Relaxed structures: R-3m RbHoSe2(10-14) on Pn-3m Cu2O(110)

2 cells of RbHoSe2(10-14) on 3 of Cu2O(110), with [1-210] along [001]; the film is strained by +1.5% and −2.8% in the plane and +0.4% along its normal. The learned potential PET-MAD placed the film on the substrate, for up to three pairs of terminations. DFT then relaxed up to 6 Å on each side of the interface, with the rest of the substrate held and the rest of the film rigid, and the same atoms of each slab alone.

The interface (96 Cu, 12 Ho, 48 O, 12 Rb and 24 Se atoms), relaxed in r2SCAN+rVV10:
192
Lattice="4.2398 0 0 0 17.9879 0 0 0 53.76" pbc="T T F"
Cu 1.817 3.002 6.622
Cu 1.817 8.998 6.622
Cu 1.817 14.994 6.622
O 2.245 0.005 7.304
O 0.049 3.002 7.275
O 2.245 6.001 7.304
O 0.049 8.998 7.275
O 2.245 11.997 7.304
O 0.049 14.994 7.275
Cu 3.363 1.411 7.433
Cu 3.365 4.595 7.437
Cu 3.363 7.407 7.433
Cu 3.365 10.591 7.437
Cu 3.363 13.403 7.433
Cu 3.365 16.587 7.437
Cu 1.143 0.005 8.751
Cu 1.143 6.001 8.751
Cu 1.143 11.997 8.751
Cu 0.923 2.997 8.938
Cu 0.923 8.993 8.938
Cu 0.923 14.989 8.938
O 0.05 0.005 10.251
Cu 3.24 1.518 10.294
O 2.153 3.004 10.318
Cu 3.244 4.486 10.289
O 0.05 6.001 10.251
Cu 3.24 7.514 10.294
O 2.153 9 10.318
Cu 3.244 10.482 10.289
O 0.05 11.997 10.251
Cu 3.24 13.51 10.294
O 2.153 14.996 10.318
Cu 3.244 16.478 10.289
Cu 1.06 0 11.773
Cu 1.06 2.998 11.773
Cu 1.06 5.996 11.773
Cu 1.06 8.994 11.773
Cu 1.06 11.992 11.773
Cu 1.06 14.99 11.773
O 2.12 0 13.272
Cu 3.18 1.499 13.272
O 0 2.998 13.272
Cu 3.18 4.497 13.272
O 2.12 5.996 13.272
Cu 3.18 7.495 13.272
O 0 8.994 13.272
Cu 3.18 10.493 13.272
O 2.12 11.992 13.272
Cu 3.18 13.491 13.272
O 0 14.99 13.272
Cu 3.18 16.489 13.272
Cu 1.06 0 14.771
Cu 1.06 2.998 14.771
Cu 1.06 5.996 14.771
Cu 1.06 8.994 14.771
Cu 1.06 11.992 14.771
Cu 1.06 14.99 14.771
O 0 0 16.27
Cu 3.18 1.499 16.27
O 2.12 2.998 16.27
Cu 3.18 4.497 16.27
O 0 5.996 16.27
Cu 3.18 7.495 16.27
O 2.12 8.994 16.27
Cu 3.18 10.493 16.27
O 0 11.992 16.27
Cu 3.18 13.491 16.27
O 2.12 14.99 16.27
Cu 3.18 16.489 16.27
Cu 1.06 0 17.769
Cu 1.06 2.998 17.769
Cu 1.06 5.996 17.769
Cu 1.06 8.994 17.769
Cu 1.06 11.992 17.769
Cu 1.06 14.99 17.769
O 2.12 0 19.268
Cu 3.18 1.499 19.268
O 0 2.998 19.268
Cu 3.18 4.497 19.268
O 2.12 5.996 19.268
Cu 3.18 7.495 19.268
O 0 8.994 19.268
Cu 3.18 10.493 19.268
O 2.12 11.992 19.268
Cu 3.18 13.491 19.268
O 0 14.99 19.268
Cu 3.18 16.489 19.268
Cu 1.06 0 20.767
Cu 1.06 2.998 20.767
Cu 1.06 5.996 20.767
Cu 1.06 8.994 20.767
Cu 1.06 11.992 20.767
Cu 1.06 14.99 20.767
O 0 0 22.266
Cu 3.18 1.499 22.266
O 2.12 2.998 22.266
Cu 3.18 4.497 22.266
O 0 5.996 22.266
Cu 3.18 7.495 22.266
O 2.12 8.994 22.266
Cu 3.18 10.493 22.266
O 0 11.992 22.266
Cu 3.18 13.491 22.266
O 2.12 14.99 22.266
Cu 3.18 16.489 22.266
Cu 1.06 0 23.765
Cu 1.06 2.998 23.765
Cu 1.06 5.996 23.765
Cu 1.06 8.994 23.765
Cu 1.06 11.992 23.765
Cu 1.06 14.99 23.765
Cu 3.166 1.47 25.105
Cu 3.269 10.495 25.1
O 2.325 12.083 25.081
O 4.116 3.041 25.16
Cu 3.047 4.534 25.22
Cu 3.404 13.564 25.235
O 2.236 17.866 25.162
O 1.995 6.034 25.334
Cu 3.109 7.495 25.271
O 4.239 8.939 25.257
Cu 3.363 16.42 25.28
O 0.287 15.008 25.469
Cu 1.101 11.973 26.449
Cu 1.04 0.008 26.555
Cu 0.803 3.01 26.748
Cu 0.801 6.045 26.755
Cu 0.905 8.924 26.877
Cu 1.201 15.023 27.109
O 3.961 11.892 27.65
Cu 2.848 1.585 27.816
Cu 2.88 10.408 27.809
O 4.004 0.145 27.868
Cu 2.762 4.462 28.039
Cu 2.985 13.435 27.98
Cu 3.024 16.577 28.07
O 3.843 5.967 28.164
Cu 2.852 7.519 28.209
O 1.751 2.956 28.298
O 1.867 9.031 28.427
O 2.279 15.005 28.704
Cu 0.783 12.429 29.087
Cu 0.841 17.466 29.252
Cu 0.65 4.949 29.366
Ho 2.999 14.905 30.856
Rb 3.063 1.559 31.008
Rb 3.024 10.24 30.964
Se 0.962 13.013 31.228
Se 0.952 4.066 31.413
Se 0.968 16.833 31.407
Ho 3.045 5.971 31.522
Se 0.918 7.813 31.582
Se 3.054 14.922 33.939
Se 3.045 5.908 34.268
Ho 0.924 7.844 34.4
Rb 0.928 12.321 34.411
Ho 0.935 16.765 34.367
Rb 0.928 3.285 34.498
Se 3.053 0.7 34.586
Se 3.045 9.742 34.612
Se 0.931 7.66 37.23
Se 0.931 16.654 37.23
Ho 3.049 0.603 37.465
Rb 3.049 5.102 37.467
Ho 3.049 9.597 37.465
Rb 3.049 14.096 37.467
Se 0.928 2.543 37.704
Se 0.928 11.537 37.704
Se 3.051 0.498 40.329
Se 3.051 9.492 40.329
Ho 0.929 2.435 40.564
Rb 0.929 6.934 40.567
Ho 0.929 11.429 40.564
Rb 0.929 15.928 40.567
Se 3.047 4.374 40.803
Se 3.047 13.368 40.803
Se 0.929 2.346 43.474
Se 0.929 11.34 43.474
Ho 3.047 4.236 43.7
Rb 3.051 8.809 43.734
Ho 3.047 13.23 43.7
Rb 3.051 17.802 43.734
Se 0.927 6.209 43.812
Se 0.927 15.203 43.812
Se 3.049 4.276 46.58
Ho 0.925 6.249 46.566
Se 3.049 13.27 46.58
Ho 0.925 15.243 46.566
Rb 0.932 1.682 47.091
Se 3.046 8.021 47.076
Rb 0.932 10.676 47.091
Se 3.046 17.015 47.076

The strained slab of R-3m RbHoSe2(10-14) alone (12 Ho, 12 Rb and 24 Se atoms), relaxed in r2SCAN+rVV10:
48
Lattice="4.2398 0 0 0 17.9879 0 0 0 30.24" pbc="T T F"
Rb 3.05 1.433 7.064
Se 0.929 4.107 7.109
Rb 3.05 10.428 7.065
Se 0.929 13.102 7.108
Ho 3.048 5.868 7.625
Se 0.928 7.825 7.602
Ho 3.048 14.863 7.625
Se 0.929 16.819 7.602
Se 3.048 5.904 10.346
Se 3.048 14.897 10.346
Rb 0.929 3.291 10.443
Rb 0.929 12.283 10.441
Ho 0.928 7.858 10.467
Ho 0.928 16.852 10.467
Se 3.048 0.742 10.688
Se 3.048 9.736 10.688
Se 0.93 7.71 13.338
Se 0.93 16.704 13.338
Ho 3.048 0.653 13.573
Rb 3.049 5.152 13.575
Ho 3.048 9.646 13.573
Rb 3.049 14.146 13.575
Se 0.927 2.592 13.812
Se 0.927 11.586 13.812
Se 3.05 0.547 16.437
Se 3.05 9.541 16.437
Ho 0.928 2.484 16.672
Rb 0.929 6.983 16.674
Ho 0.928 11.478 16.672
Rb 0.929 15.977 16.674
Se 3.047 4.424 16.911
Se 3.047 13.418 16.911
Se 0.929 2.395 19.582
Se 0.929 11.389 19.582
Ho 3.047 4.285 19.808
Rb 3.05 8.858 19.842
Ho 3.047 13.279 19.808
Rb 3.05 17.852 19.842
Se 0.926 6.258 19.92
Se 0.926 15.252 19.92
Se 3.048 4.325 22.688
Ho 0.925 6.298 22.674
Se 3.048 13.319 22.688
Ho 0.925 15.292 22.674
Rb 0.931 1.731 23.199
Se 3.046 8.07 23.184
Rb 0.931 10.725 23.199
Se 3.046 17.064 23.184
